Relaxed structures: C2/m Sc2Si2O7(010) on P42/mnm MgF2(110)

2 cells of Sc2Si2O7(010) on 3 of MgF2(110), with [101] along [1-11]; the film is strained by +2.3% and −3.2% in the plane and +0.9% along its normal. The learned potential PET-MAD placed the film on the substrate, for up to three pairs of terminations. DFT then relaxed up to 6 Å on each side of the interface, with the rest of the substrate held and the rest of the film rigid, and the same atoms of each slab alone.

The interface (72 F, 36 Mg, 70 O, 20 Sc and 20 Si atoms), relaxed in r2SCAN+rVV10:
218
Lattice="3.0267 6.4861 0 -6.0533 6.4861 0 0 0 53.76" pbc="T T F"
F -0.003 0.006 6.576
F -3.029 6.492 6.576
F -0.003 6.492 6.576
Mg -4.542 6.487 7.727
Mg -1.515 6.487 7.727
Mg 1.512 6.487 7.727
F -1.512 2.018 7.775
F -1.511 4.469 7.763
F 1.515 4.469 7.763
F -4.538 8.504 7.775
F -1.512 8.504 7.775
F -1.511 10.955 7.763
Mg -3.025 3.244 7.982
Mg 0.002 3.244 7.982
Mg -3.025 9.73 7.982
F -3.029 6.482 9.133
F -0.002 6.482 9.133
F 3.025 6.482 9.133
F -3.027 3.248 9.889
F 0 3.248 9.889
F -3.027 9.734 9.889
Mg 0 0 11.106
F -4.539 5.201 11.144
F -1.513 5.201 11.144
F 1.514 5.201 11.144
Mg -3.026 6.486 11.106
Mg 0 6.486 11.106
F -4.539 7.774 11.139
F -1.513 7.774 11.139
F 1.514 7.774 11.139
Mg -1.513 3.245 11.186
Mg 1.513 3.245 11.186
Mg -1.513 9.731 11.186
F -3.027 3.243 12.437
F 0 3.243 12.437
F -3.027 9.729 12.437
F 0 0 13.12
F -3.027 6.486 13.12
F 0 6.486 13.12
F -1.513 1.963 14.4
Mg -3.027 3.243 14.4
Mg 0 3.243 14.4
F -1.513 4.523 14.4
F 1.513 4.523 14.4
Mg -4.54 6.486 14.4
Mg -1.513 6.486 14.4
Mg 1.513 6.486 14.4
F -4.54 8.45 14.4
F -1.513 8.45 14.4
Mg -3.027 9.729 14.4
F -1.513 11.009 14.4
F 0 0 15.68
F -3.027 6.486 15.68
F 0 6.486 15.68
F -3.027 3.243 16.363
F 0 3.243 16.363
F -3.027 9.729 16.363
Mg 0 0 17.643
Mg -1.513 3.243 17.643
Mg 1.513 3.243 17.643
F -4.54 5.206 17.643
F -1.513 5.206 17.643
F 1.513 5.206 17.643
Mg -3.027 6.486 17.643
Mg 0 6.486 17.643
F -4.54 7.766 17.643
F -1.513 7.766 17.643
F 1.513 7.766 17.643
Mg -1.513 9.729 17.643
F -3.027 3.243 18.923
F 0 3.243 18.923
F -3.027 9.729 18.923
F 0 0 19.607
F -3.027 6.486 19.607
F 0 6.486 19.607
Mg -3.019 9.728 20.849
F -1.504 1.969 20.87
Mg -3.017 3.233 20.925
Mg -0.022 3.258 20.893
F -1.528 4.53 20.896
Mg -4.534 6.495 20.882
Mg -1.48 6.495 20.922
Mg 1.471 6.497 20.931
F -4.552 8.46 20.911
F -1.513 8.463 20.872
F -1.507 11.018 20.935
F 1.518 4.516 20.951
F -0.008 0.048 22.182
F -3 6.529 22.208
F -0.016 6.513 22.181
F -3.001 9.656 22.801
F -2.969 3.218 22.916
F -0.093 3.212 22.896
Mg 1.509 3.308 23.979
Mg -0.014 0.026 24.102
F -4.525 5.272 24.082
Mg -2.989 6.509 24.147
Mg -1.552 9.736 24.116
F -4.517 7.779 24.225
F 1.435 5.325 24.273
Mg -1.454 3.203 24.373
F -1.545 5.229 24.632
F -1.502 7.736 24.55
F 1.545 7.733 24.583
Mg 0.029 6.452 25.216
F -3.124 10.12 25.258
F -0.123 9.832 25.358
F 0.273 3.29 25.461
O 0.193 5.63 27.037
Sc 1.697 3.762 27.083
O -4.31 5.52 27.124
O -1.659 2.406 27.253
Sc -2.963 3.978 27.274
O -3.122 8.733 27.341
O 0.072 0.729 28.404
Si -0.717 2.136 28.522
Si -5.171 5.815 28.467
Si -0.561 5.821 28.482
O -1.318 7.242 28.541
O 0.512 3.233 28.608
Si -2.191 8.589 28.631
O -3.36 11.188 28.568
O -1.793 4.756 28.679
O -1.022 9.739 28.74
O 0.369 5.731 29.817
O -4.281 5.763 29.848
O -1.555 2.229 29.931
O -3.067 8.716 29.995
Sc 1.627 3.978 30.227
Sc -2.898 3.98 30.302
Sc -3.721 7.216 31.238
Sc 0.856 7.214 31.227
O 0.998 2.465 31.537
O -2.343 5.512 31.542
O 2.199 5.494 31.538
O -0.489 8.945 31.554
O -1.086 1.43 32.879
Si 0.087 2.55 32.88
O -0.671 3.976 32.88
Si -1.428 5.403 32.879
O -4.795 6.522 32.879
O -0.255 6.522 32.879
O -2.599 7.917 32.879
Si -1.426 9.036 32.88
O -2.184 10.462 32.88
Si -2.942 11.889 32.879
O 0.997 2.453 34.225
O -2.338 5.499 34.225
O 2.202 5.499 34.225
O -0.516 8.939 34.225
Sc -3.697 7.219 34.514
Sc 0.843 7.219 34.514
Sc -2.94 3.976 35.531
Sc 1.6 3.976 35.531
O -1.582 2.256 35.82
O -4.3 5.697 35.82
O 0.24 5.697 35.82
O -3.095 8.742 35.82
O 0.086 0.733 37.166
Si -0.672 2.16 37.165
O 0.501 3.279 37.165
O -1.843 4.673 37.165
Si -5.21 5.793 37.166
Si -0.669 5.793 37.166
O -1.427 7.219 37.166
Si -2.185 8.646 37.165
O -1.012 9.765 37.165
O -3.356 11.159 37.165
O -1.582 2.256 38.511
O -4.3 5.696 38.511
O 0.241 5.696 38.511
O -3.095 8.742 38.511
Sc -2.94 3.976 38.8
Sc 1.6 3.976 38.8
Sc -3.697 7.219 39.816
Sc 0.843 7.219 39.816
O 0.997 2.454 40.106
O -2.339 5.499 40.106
O 2.201 5.499 40.106
O -0.516 8.94 40.106
O -1.086 1.43 41.451
Si 0.087 2.55 41.452
O -0.671 3.976 41.452
Si -1.428 5.403 41.451
O -4.795 6.522 41.451
O -0.255 6.522 41.451
O -2.599 7.917 41.451
Si -1.426 9.036 41.452
O -2.184 10.462 41.452
Si -2.942 11.889 41.451
O 1.011 2.455 42.784
O -2.354 5.499 42.783
O 2.186 5.499 42.783
O -0.502 8.941 42.784
Sc -3.697 7.22 43.11
Sc 0.843 7.22 43.11
Sc -2.941 3.977 44.049
Sc 1.599 3.977 44.049
O -1.596 2.183 44.468
O -4.285 5.769 44.468
O 0.255 5.769 44.468
O -3.11 8.669 44.468
O 0.526 3.206 45.636
O -1.869 4.749 45.635
O -0.987 9.692 45.636
O -3.382 11.235 45.635
Si -0.709 2.134 45.845
Si -5.171 5.818 45.846
Si -0.631 5.818 45.846
Si -2.222 8.62 45.845
O 0.087 0.733 45.98
O -1.426 7.219 45.98
Sc -2.941 3.976 47.098
Sc 1.599 3.976 47.098
O -1.538 2.524 47.172
O -4.346 5.429 47.176
O 0.194 5.429 47.176
O -3.051 9.01 47.172

The strained slab of C2/m Sc2Si2O7(010) alone (70 O, 20 Sc and 20 Si atoms), relaxed in r2SCAN+rVV10:
110
Lattice="3.0267 6.4861 0 -6.0533 6.4861 0 0 0 33.6" pbc="T T F"
O -1.54 2.541 6.792
O -4.349 5.443 6.792
O 0.191 5.443 6.792
O -3.053 9.027 6.792
Sc -2.944 3.992 6.864
Sc 1.596 3.992 6.864
O 0.082 0.749 7.979
O -1.431 7.235 7.979
Si -0.711 2.151 8.12
Si -5.177 5.833 8.12
Si -0.637 5.833 8.12
Si -2.225 8.637 8.12
O 0.528 3.22 8.329
O -1.877 4.764 8.33
O -0.985 9.706 8.329
O -3.39 11.25 8.33
O -1.595 2.203 9.499
O -4.294 5.78 9.499
O 0.246 5.78 9.499
O -3.108 8.689 9.499
Sc -2.944 3.991 9.921
Sc 1.596 3.992 9.921
Sc -3.701 7.235 10.856
Sc 0.839 7.235 10.856
O 1.009 2.467 11.182
O -2.357 5.516 11.182
O 2.183 5.516 11.182
O -0.504 8.953 11.182
O -1.089 1.446 12.514
Si 0.084 2.565 12.514
O -0.674 3.991 12.514
Si -1.432 5.418 12.514
O -4.799 6.537 12.513
O -0.259 6.537 12.513
O -2.603 7.932 12.514
Si -1.429 9.051 12.514
O -2.187 10.477 12.514
Si -2.945 11.904 12.514
O 0.994 2.468 13.859
O -2.342 5.514 13.859
O 2.198 5.514 13.859
O -0.519 8.955 13.859
Sc -3.7 7.234 14.149
Sc 0.84 7.234 14.149
Sc -2.944 3.991 15.165
Sc 1.596 3.991 15.165
O -1.585 2.271 15.455
O -4.303 5.712 15.454
O 0.237 5.712 15.454
O -3.098 8.757 15.455
O 0.083 0.748 16.8
Si -0.675 2.175 16.8
O 0.498 3.294 16.799
O -1.846 4.689 16.8
Si -5.213 5.808 16.8
Si -0.673 5.808 16.8
O -1.431 7.234 16.8
Si -2.188 8.661 16.8
O -1.015 9.78 16.799
O -3.359 11.175 16.8
O -1.585 2.271 18.145
O -4.303 5.711 18.145
O 0.237 5.712 18.145
O -3.098 8.757 18.145
Sc -2.944 3.991 18.435
Sc 1.596 3.991 18.435
Sc -3.7 7.234 19.451
Sc 0.84 7.234 19.451
O 0.994 2.469 19.741
O -2.342 5.514 19.741
O 2.198 5.514 19.741
O -0.52 8.955 19.741
O -1.089 1.446 21.086
Si 0.084 2.565 21.086
O -0.674 3.991 21.086
Si -1.432 5.418 21.086
O -4.799 6.537 21.085
O -0.259 6.537 21.085
O -2.603 7.932 21.086
Si -1.429 9.051 21.086
O -2.187 10.477 21.086
Si -2.945 11.904 21.086
O 1.008 2.47 22.418
O -2.357 5.514 22.417
O 2.183 5.514 22.417
O -0.506 8.957 22.418
Sc -3.701 7.235 22.744
Sc 0.839 7.235 22.744
Sc -2.944 3.992 23.683
Sc 1.596 3.992 23.683
O -1.6 2.198 24.103
O -4.288 5.784 24.102
O 0.252 5.784 24.102
O -3.113 8.684 24.103
O 0.523 3.221 25.27
O -1.872 4.764 25.269
O -0.991 9.707 25.27
O -3.385 11.25 25.269
Si -0.712 2.149 25.48
Si -5.174 5.833 25.481
Si -0.634 5.833 25.481
Si -2.225 8.635 25.48
O 0.084 0.748 25.614
O -1.43 7.234 25.614
Sc -2.944 3.992 26.732
Sc 1.596 3.992 26.732
O -1.541 2.539 26.807
O -4.349 5.444 26.81
O 0.191 5.444 26.81
O -3.054 9.025 26.807
